Relaxed structures from a DFT study of interstitial Ni at the Lomer edge dislocation in Si (Fd-3m)

They can include metastable forms and reference structures, such as a clean host or a free molecule. Learned potentials proposed many of the starting structures, and made any amorphous part.

The defect in the dipole's cell (NiSi560), relaxed in r2SCAN:
561
Lattice="19.118 -19.3038 -1.9265 19.1181 19.3038 1.9234 0 0 15.3992" pbc="T T T"
Si 19.208 -17.245 0
Si 21.223 -15.863 -0.002
Si 17.407 -15.827 0.004
Si 15.893 -11.681 -0.001
Si 19.629 -11.738 -0.001
Si 23.469 -11.731 -0.002
Si 12.126 -11.559 -0.001
Si 25.448 -10.367 -0.002
Si 10.194 -10.294 -0.001
Si 14.049 -10.295 -0.001
Si 17.782 -10.32 -0.001
Si 21.551 -10.344 -0.002
Si 8.274 -6.475 -0.001
Si 12.113 -6.474 -0.001
Si 15.821 -6.312 -0.001
Si 19.52 -6.196 -0.002
Si 23.381 -6.169 -0.002
Si 31.286 -6.062 -0.002
Si 27.313 -6.041 -0.003
Si 10.193 -5.239 -0.001
Si 6.493 -5.024 -0.001
Si 13.894 -5.024 -0.001
Si 17.569 -4.816 -0.002
Si 21.381 -4.806 -0.002
Si 25.261 -4.731 -0.003
Si 29.294 -4.652 -0.002
Si 33.349 -4.747 -0.002
Ni 30.262 -2.542 0
Si 9.004 -1.245 -0.001
Si 11.384 -1.245 -0.001
Si 5.419 -0.764 0
Si 14.97 -0.764 -0.002
Si 1.557 -0.707 0
Si 18.838 -0.708 -0.002
Si 22.706 -0.664 -0.002
Si 35.934 -0.661 -0.003
Si 26.638 -0.54 -0.002
Si 32.053 -0.492 -0.003
Si 18.855 -18.59 1.923
Si 17.587 -14.478 1.929
Si 21.398 -14.493 1.924
Si 19.536 -13.102 1.926
Si 23.398 -13.133 1.923
Si 15.826 -12.994 1.924
Si 10.194 -9.015 1.924
Si 14.048 -9.012 1.924
Si 17.78 -8.985 1.924
Si 21.547 -8.955 1.924
Si 25.444 -8.935 1.925
Si 29.31 -8.923 1.922
Si 8.263 -7.749 1.925
Si 12.124 -7.748 1.924
Si 15.89 -7.624 1.924
Si 19.622 -7.562 1.924
Si 23.464 -7.569 1.924
Si 27.367 -7.482 1.924
Si 10.193 -3.994 1.924
Si 6.587 -3.724 1.924
Si 13.801 -3.723 1.924
Si 17.377 -3.46 1.923
Si 21.193 -3.436 1.923
Si 25.113 -3.342 1.926
Si 33.513 -3.344 1.914
Si 29.18 -3.122 1.91
Si 8.506 -2.478 1.924
Si 11.881 -2.478 1.925
Si 4.994 -2.098 1.925
Si 15.394 -2.097 1.923
Si 19.183 -2.051 1.924
Si 23.025 -2.016 1.924
Si 35.602 -2.018 1.921
Si 26.984 -1.888 1.93
Si 31.654 -1.878 1.869
Si 7.942 1.897 1.924
Si 12.446 1.897 1.924
Si 3.945 2.024 1.925
Si 16.446 2.023 1.924
Si 20.302 2.057 1.924
Si 24.097 2.102 1.924
Si 34.546 2.118 1.932
Si 27.627 2.472 1.915
Si 31.004 2.479 1.92
Si 10.194 3.114 1.924
Si 6.048 3.346 1.924
Si 14.34 3.345 1.924
Si 18.286 3.439 1.924
Si 22.112 3.463 1.924
Si 25.703 3.717 1.92
Si 32.929 3.721 1.922
Si 29.313 3.99 1.92
Si 8.257 7.486 1.924
Si 12.131 7.486 1.924
Si 16.038 7.57 1.924
Si 19.879 7.563 1.924
Si 23.614 7.621 1.923
Si 27.381 7.744 1.923
Si 10.193 8.93 1.924
Si 14.06 8.934 1.924
Si 17.957 8.956 1.924
Si 21.725 8.983 1.923
Si 25.457 9.008 1.923
Si 23.684 12.991 1.923
Si 16.12 13.131 1.924
Si 19.983 13.106 1.924
Si 18.122 14.496 1.924
Si 21.934 14.487 1.923
Si 19.202 -17.248 3.849
Si 21.218 -15.865 3.848
Si 17.391 -15.843 3.847
Si 15.892 -11.682 3.85
Si 23.468 -11.732 3.849
Si 12.125 -11.56 3.849
Si 25.446 -10.368 3.85
Si 10.194 -10.295 3.849
Si 14.048 -10.296 3.849
Si 17.781 -10.321 3.849
Si 21.55 -10.344 3.849
Si 8.274 -6.474 3.85
Si 12.113 -6.474 3.849
Si 15.822 -6.311 3.849
Si 19.524 -6.195 3.848
Si 23.389 -6.166 3.849
Si 27.349 -6.023 3.841
Si 31.284 -6.026 3.835
Si 10.193 -5.239 3.849
Si 6.492 -5.024 3.849
Si 13.895 -5.024 3.849
Si 17.572 -4.815 3.848
Si 21.386 -4.806 3.848
Si 25.277 -4.737 3.848
Si 33.35 -4.734 3.842
Si 29.321 -4.559 3.837
Si 9.002 -1.245 3.849
Si 11.383 -1.245 3.849
Si 5.414 -0.764 3.85
Si 14.971 -0.764 3.849
Si 1.545 -0.708 3.85
Si 18.839 -0.708 3.849
Si 35.91 -0.664 3.846
Si 31.949 -0.547 3.826
Si 7.548 0.547 3.849
Si 12.838 0.547 3.849
Si 3.608 0.67 3.85
Si 16.777 0.67 3.849
Si 20.647 0.714 3.849
Si 34.098 0.764 3.839
Si 28.114 1.241 3.843
Si 30.497 1.243 3.841
Si 10.194 4.575 3.849
Si 6.172 4.744 3.849
Si 14.216 4.742 3.849
Si 18.109 4.809 3.849
Si 21.925 4.818 3.849
Si 25.61 5.019 3.846
Si 33.017 5.022 3.847
Si 29.313 5.234 3.847
Si 8.232 6.039 3.85
Si 12.155 6.039 3.849
Si 16.109 6.169 3.85
Si 19.974 6.197 3.849
Si 23.682 6.307 3.847
Si 27.392 6.469 3.848
Si 31.233 6.47 3.847
Si 17.96 10.346 3.85
Si 21.726 10.318 3.848
Si 25.458 10.291 3.848
Si 19.883 11.74 3.849
Si 23.615 11.679 3.848
Si 22.128 15.843 3.848
Si 18.315 15.867 3.848
Si 20.324 17.253 3.847
Si 19.629 -11.738 3.851
Si 22.708 -0.663 3.85
Si 26.64 -0.535 3.854
Si 24.514 0.773 3.852
Si 14.065 10.364 3.853
Si 16.043 11.732 3.85
Si 12.139 11.81 3.851
Si 18.852 -18.592 5.773
Si 17.579 -14.488 5.773
Si 21.396 -14.495 5.773
Si 19.531 -13.108 5.773
Si 23.396 -13.133 5.773
Si 15.824 -12.997 5.773
Si 10.194 -9.014 5.774
Si 14.048 -9.011 5.774
Si 17.78 -8.984 5.773
Si 21.549 -8.953 5.773
Si 25.449 -8.927 5.771
Si 29.312 -8.917 5.77
Si 8.262 -7.749 5.774
Si 12.124 -7.748 5.774
Si 15.891 -7.624 5.774
Si 19.623 -7.562 5.773
Si 23.466 -7.567 5.773
Si 27.375 -7.473 5.769
Si 10.193 -3.993 5.774
Si 6.583 -3.723 5.774
Si 13.803 -3.723 5.774
Si 17.383 -3.459 5.773
Si 21.209 -3.435 5.773
Si 25.155 -3.339 5.772
Si 33.466 -3.338 5.769
Si 29.312 -3.103 5.768
Si 8.504 -2.478 5.774
Si 11.881 -2.478 5.774
Si 4.988 -2.098 5.774
Si 15.397 -2.097 5.773
Si 19.191 -2.052 5.773
Si 23.048 -2.018 5.773
Si 35.573 -2.018 5.771
Si 27.05 -1.891 5.771
Si 31.569 -1.892 5.763
Si 7.94 1.897 5.774
Si 12.446 1.897 5.774
Si 3.941 2.023 5.775
Si 16.445 2.023 5.774
Si 20.302 2.057 5.774
Si 24.096 2.103 5.776
Si 34.522 2.096 5.768
Si 27.622 2.474 5.77
Si 31.001 2.47 5.77
Si 10.193 3.114 5.774
Si 6.046 3.345 5.774
Si 14.34 3.345 5.774
Si 18.286 3.439 5.774
Si 22.111 3.464 5.775
Si 25.7 3.719 5.772
Si 32.923 3.717 5.77
Si 29.313 3.987 5.771
Si 8.257 7.487 5.775
Si 12.13 7.487 5.774
Si 16.038 7.57 5.776
Si 19.879 7.563 5.774
Si 23.614 7.62 5.772
Si 27.381 7.743 5.773
Si 10.193 8.932 5.774
Si 14.06 8.934 5.777
Si 17.956 8.957 5.775
Si 21.725 8.982 5.773
Si 25.458 9.007 5.773
Si 23.683 12.992 5.773
Si 16.118 13.137 5.773
Si 19.981 13.107 5.774
Si 18.12 14.498 5.773
Si 21.933 14.487 5.773
Si 19.202 -17.248 7.697
Si 21.218 -15.865 7.697
Si 17.391 -15.843 7.698
Si 15.892 -11.683 7.697
Si 19.629 -11.738 7.695
Si 23.471 -11.729 7.697
Si 12.125 -11.561 7.698
Si 25.45 -10.362 7.697
Si 10.194 -10.295 7.698
Si 14.048 -10.296 7.698
Si 17.781 -10.321 7.697
Si 21.551 -10.344 7.696
Si 8.273 -6.474 7.699
Si 12.113 -6.473 7.698
Si 15.823 -6.311 7.698
Si 19.526 -6.194 7.697
Si 23.393 -6.164 7.697
Si 27.348 -6.028 7.697
Si 31.274 -6.026 7.697
Si 10.193 -5.239 7.699
Si 6.491 -5.024 7.699
Si 13.895 -5.024 7.698
Si 17.574 -4.816 7.698
Si 21.389 -4.805 7.697
Si 25.283 -4.736 7.697
Si 33.338 -4.734 7.697
Si 29.31 -4.565 7.697
Si 9.002 -1.245 7.698
Si 11.383 -1.245 7.699
Si 5.412 -0.765 7.699
Si 14.972 -0.764 7.698
Si 1.543 -0.709 7.699
Si 18.843 -0.708 7.698
Si 22.715 -0.665 7.698
Si 35.906 -0.666 7.696
Si 26.659 -0.543 7.697
Si 31.965 -0.545 7.697
Si 7.547 0.546 7.699
Si 12.838 0.546 7.699
Si 3.606 0.669 7.699
Si 16.779 0.67 7.698
Si 20.651 0.712 7.698
Si 24.523 0.767 7.698
Si 34.098 0.767 7.696
Si 28.12 1.242 7.697
Si 30.503 1.24 7.697
Si 10.193 4.576 7.699
Si 6.171 4.744 7.699
Si 14.215 4.743 7.699
Si 18.109 4.809 7.699
Si 21.924 4.82 7.698
Si 25.608 5.021 7.697
Si 33.015 5.017 7.697
Si 29.313 5.231 7.697
Si 8.232 6.04 7.699
Si 12.154 6.04 7.699
Si 16.108 6.169 7.701
Si 19.973 6.197 7.699
Si 23.681 6.308 7.698
Si 27.393 6.467 7.697
Si 31.233 6.467 7.697
Si 17.957 10.348 7.699
Si 21.726 10.318 7.698
Si 25.457 10.291 7.698
Si 14.057 10.377 7.697
Si 16.04 11.737 7.699
Si 19.882 11.74 7.699
Si 23.615 11.679 7.698
Si 12.131 11.833 7.695
Si 22.12 15.844 7.698
Si 18.295 15.869 7.698
Si 20.312 17.252 7.698
Si 18.855 -18.59 9.623
Si 17.587 -14.478 9.617
Si 21.398 -14.494 9.621
Si 19.536 -13.102 9.619
Si 23.398 -13.133 9.62
Si 15.826 -12.994 9.622
Si 10.194 -9.015 9.623
Si 14.048 -9.012 9.622
Si 17.78 -8.985 9.622
Si 21.549 -8.954 9.621
Si 25.449 -8.928 9.623
Si 29.312 -8.917 9.624
Si 8.262 -7.749 9.623
Si 12.124 -7.749 9.623
Si 15.891 -7.624 9.623
Si 19.623 -7.562 9.622
Si 23.465 -7.568 9.621
Si 27.375 -7.473 9.625
Si 10.193 -3.993 9.623
Si 6.583 -3.723 9.624
Si 13.803 -3.723 9.623
Si 17.383 -3.459 9.622
Si 21.209 -3.435 9.622
Si 25.155 -3.339 9.622
Si 33.466 -3.338 9.625
Si 29.313 -3.103 9.626
Si 8.505 -2.478 9.623
Si 11.881 -2.478 9.624
Si 4.988 -2.098 9.624
Si 15.397 -2.097 9.623
Si 19.191 -2.052 9.623
Si 23.048 -2.018 9.622
Si 35.573 -2.018 9.623
Si 27.05 -1.892 9.623
Si 31.569 -1.892 9.631
Si 7.94 1.897 9.623
Si 12.446 1.897 9.623
Si 3.941 2.023 9.624
Si 16.445 2.023 9.623
Si 20.302 2.056 9.622
Si 24.096 2.103 9.62
Si 34.522 2.095 9.624
Si 27.622 2.474 9.623
Si 31.001 2.47 9.625
Si 10.193 3.113 9.623
Si 6.046 3.345 9.623
Si 14.34 3.345 9.623
Si 18.287 3.438 9.623
Si 22.111 3.463 9.622
Si 25.7 3.719 9.622
Si 32.923 3.717 9.624
Si 29.313 3.987 9.624
Si 8.258 7.49 9.623
Si 12.13 7.49 9.624
Si 16.035 7.574 9.624
Si 19.878 7.564 9.623
Si 23.614 7.62 9.623
Si 27.381 7.743 9.622
Si 10.194 8.937 9.623
Si 14.056 8.943 9.624
Si 17.956 8.958 9.624
Si 21.725 8.982 9.623
Si 25.458 9.007 9.622
Si 23.682 12.992 9.622
Si 16.112 13.141 9.624
Si 19.978 13.109 9.623
Si 18.115 14.499 9.623
Si 21.93 14.487 9.623
Si 19.208 -17.245 11.546
Si 21.223 -15.863 11.546
Si 17.407 -15.828 11.541
Si 15.893 -11.681 11.547
Si 19.629 -11.738 11.546
Si 23.468 -11.732 11.545
Si 12.126 -11.559 11.548
Si 25.446 -10.368 11.545
Si 10.194 -10.295 11.548
Si 14.049 -10.295 11.547
Si 17.782 -10.32 11.547
Si 21.55 -10.344 11.546
Si 8.274 -6.475 11.548
Si 12.113 -6.474 11.548
Si 15.822 -6.312 11.547
Si 19.524 -6.195 11.546
Si 23.389 -6.167 11.545
Si 10.193 -5.239 11.548
Si 6.492 -5.024 11.548
Si 13.895 -5.024 11.548
Si 17.572 -4.816 11.547
Si 21.386 -4.806 11.547
Si 25.277 -4.737 11.546
Si 9.002 -1.245 11.548
Si 11.383 -1.245 11.549
Si 5.414 -0.765 11.549
Si 14.971 -0.764 11.547
Si 1.545 -0.708 11.549
Si 18.84 -0.708 11.547
Si 22.708 -0.664 11.545
Si 35.91 -0.664 11.547
Si 26.64 -0.535 11.54
Si 7.548 0.546 11.548
Si 12.838 0.546 11.548
Si 3.608 0.67 11.549
Si 16.777 0.67 11.547
Si 20.648 0.713 11.547
Si 24.514 0.772 11.543
Si 10.194 4.576 11.548
Si 6.172 4.744 11.547
Si 14.216 4.743 11.548
Si 18.109 4.809 11.547
Si 21.925 4.818 11.547
Si 25.61 5.018 11.549
Si 33.017 5.021 11.547
Si 29.313 5.234 11.547
Si 8.233 6.04 11.547
Si 12.155 6.04 11.547
Si 16.109 6.169 11.547
Si 19.974 6.196 11.547
Si 23.682 6.307 11.548
Si 27.392 6.468 11.547
Si 31.233 6.47 11.547
Si 17.957 10.348 11.548
Si 21.725 10.319 11.547
Si 25.457 10.291 11.547
Si 16.04 11.737 11.548
Si 19.881 11.741 11.547
Si 23.615 11.679 11.547
Si 22.12 15.844 11.548
Si 18.295 15.869 11.549
Si 20.312 17.252 11.548
Si 27.349 -6.023 11.553
Si 31.284 -6.027 11.56
Si 33.35 -4.735 11.552
Si 29.321 -4.559 11.557
Si 31.949 -0.547 11.568
Si 34.098 0.764 11.553
Si 28.115 1.241 11.55
Si 30.497 1.243 11.554
Si 14.057 10.377 11.55
Si 12.131 11.833 11.552
Si 18.869 -18.588 13.473
Si 17.586 -14.479 13.472
Si 21.399 -14.493 13.472
Si 19.536 -13.103 13.472
Si 23.398 -13.133 13.471
Si 15.827 -12.992 13.473
Si 10.194 -9.014 13.473
Si 14.048 -9.012 13.473
Si 17.78 -8.985 13.472
Si 21.547 -8.955 13.471
Si 25.444 -8.935 13.469
Si 29.31 -8.923 13.472
Si 8.263 -7.749 13.474
Si 12.124 -7.749 13.473
Si 15.89 -7.624 13.473
Si 19.622 -7.562 13.472
Si 23.464 -7.569 13.47
Si 27.367 -7.483 13.47
Si 10.193 -3.994 13.473
Si 6.587 -3.724 13.473
Si 13.801 -3.723 13.473
Si 17.377 -3.46 13.472
Si 21.193 -3.437 13.471
Si 25.113 -3.342 13.468
Si 33.513 -3.344 13.48
Si 29.182 -3.121 13.485
Si 8.506 -2.478 13.473
Si 11.881 -2.479 13.473
Si 4.994 -2.098 13.474
Si 15.394 -2.097 13.472
Si 19.183 -2.052 13.472
Si 23.025 -2.017 13.471
Si 35.601 -2.018 13.473
Si 26.985 -1.888 13.464
Si 31.653 -1.879 13.525
Si 7.942 1.897 13.473
Si 12.446 1.897 13.473
Si 3.945 2.024 13.473
Si 16.445 2.023 13.472
Si 20.302 2.057 13.472
Si 24.097 2.102 13.472
Si 34.546 2.118 13.46
Si 27.627 2.472 13.478
Si 31.004 2.479 13.475
Si 10.194 3.114 13.473
Si 6.048 3.346 13.473
Si 14.34 3.345 13.473
Si 18.286 3.439 13.472
Si 22.112 3.463 13.472
Si 25.703 3.717 13.475
Si 32.929 3.721 13.472
Si 29.313 3.99 13.474
Si 8.257 7.487 13.473
Si 12.13 7.487 13.473
Si 16.038 7.57 13.471
Si 19.879 7.563 13.472
Si 23.614 7.621 13.472
Si 27.381 7.744 13.472
Si 10.193 8.932 13.473
Si 14.06 8.934 13.47
Si 17.957 8.956 13.472
Si 21.725 8.983 13.472
Si 25.457 9.008 13.472
Si 23.683 12.992 13.472
Si 16.118 13.137 13.474
Si 19.981 13.107 13.473
Si 18.12 14.498 13.474
Si 21.933 14.487 13.473
Si 7.551 0.547 15.398
Si 12.838 0.547 15.398
Si 3.615 0.671 15.399
Si 16.777 0.67 15.398
Si 20.646 0.714 15.397
Si 24.514 0.771 15.397
Si 34.162 0.81 15.396
Si 28.13 1.225 15.397
Si 30.52 1.237 15.397
Si 10.194 4.575 15.398
Si 6.172 4.744 15.398
Si 14.216 4.742 15.398
Si 18.109 4.809 15.398
Si 21.925 4.818 15.398
Si 25.608 5.021 15.397
Si 33.019 5.023 15.397
Si 29.313 5.238 15.397
Si 8.232 6.039 15.398
Si 12.155 6.039 15.398
Si 16.109 6.169 15.398
Si 19.974 6.196 15.398
Si 23.68 6.309 15.397
Si 27.391 6.471 15.397
Si 31.234 6.471 15.396
Si 17.96 10.345 15.397
Si 21.726 10.318 15.397
Si 25.458 10.291 15.397
Si 14.065 10.364 15.395
Si 16.043 11.732 15.397
Si 19.883 11.74 15.397
Si 23.615 11.679 15.397
Si 12.139 11.81 15.397
Si 22.128 15.843 15.398
Si 18.314 15.867 15.399
Si 20.324 17.253 15.398
